Relaxed crystal structures

NbCl4 (Immm), relaxed in PBE:
{"group": "Immm", "cell": {"a": 6.881, "b": 8.816, "c": 10.433}, "sites": [["Nb", "4e", 0.22, 0, 0], ["Cl", "4i", 0, 0, 0.1838], ["Cl", "4j", 0.5, 0, 0.16], ["Cl", "8n", 0.2444, 0.2618, 0]]}

WOCl3 (C2/m), relaxed in PBE:
{"group": "C2/m", "cell": {"a": 13.023, "b": 6.494, "c": 8.691, "beta": 129.7}, "sites": [["W", "4g", 0, 0.1979, 0], ["O", "4i", 0.1447, 0, 0.1197], ["Cl", "4i", 0.3356, 0, 0.8642], ["Cl", "8j", 0.0253, 0.2475, 0.2819]]}

ZrI4 (P2/m), relaxed in PBE:
{"group": "P2/m", "cell": {"a": 7.26, "b": 4.199, "c": 7.795, "beta": 95.36}, "sites": [["Zr", "1a", 0, 0, 0], ["I", "2m", 0.2592, 0, 0.2853], ["I", "2n", 0.2106, 0.5, 0.8392]]}

ZrI2Cl2 (P2/m), relaxed in PBE:
{"group": "P2/m", "cell": {"a": 7.266, "b": 3.909, "c": 7.429, "beta": 92.07}, "sites": [["Zr", "1a", 0, 0, 0], ["I", "2m", 0.2647, 0, 0.2763], ["Cl", "2n", 0.1667, 0.5, 0.8478]]}

ZrI2Cl2 (Cmmm), relaxed in PBE:
{"group": "Cmmm", "cell": {"a": 9.254, "b": 10.434, "c": 4.14}, "sites": [["Zr", "2a", 0, 0, 0], ["I", "4j", 0, 0.2004, 0.5], ["Cl", "4g", 0.2581, 0, 0]]}

ZrNCl3 (Immm), relaxed in PBE:
{"group": "Immm", "cell": {"a": 7.971, "b": 8.895, "c": 9.308}, "sites": [["Zr", "4e", 0.2651, 0, 0], ["N", "4g", 0, 0.0699, 0], ["Cl", "4h", 0, 0.2988, 0.5], ["Cl", "8m", 0.2578, 0, 0.2564]]}

TaSCl3 (Immm), relaxed in PBE:
{"group": "Immm", "cell": {"a": 7.181, "b": 8.774, "c": 9.924}, "sites": [["Ta", "4e", 0.2283, 0, 0], ["S", "4i", 0, 0, 0.1699], ["Cl", "4j", 0.5, 0, 0.1712], ["Cl", "8n", 0.2638, 0.2639, 0]]}
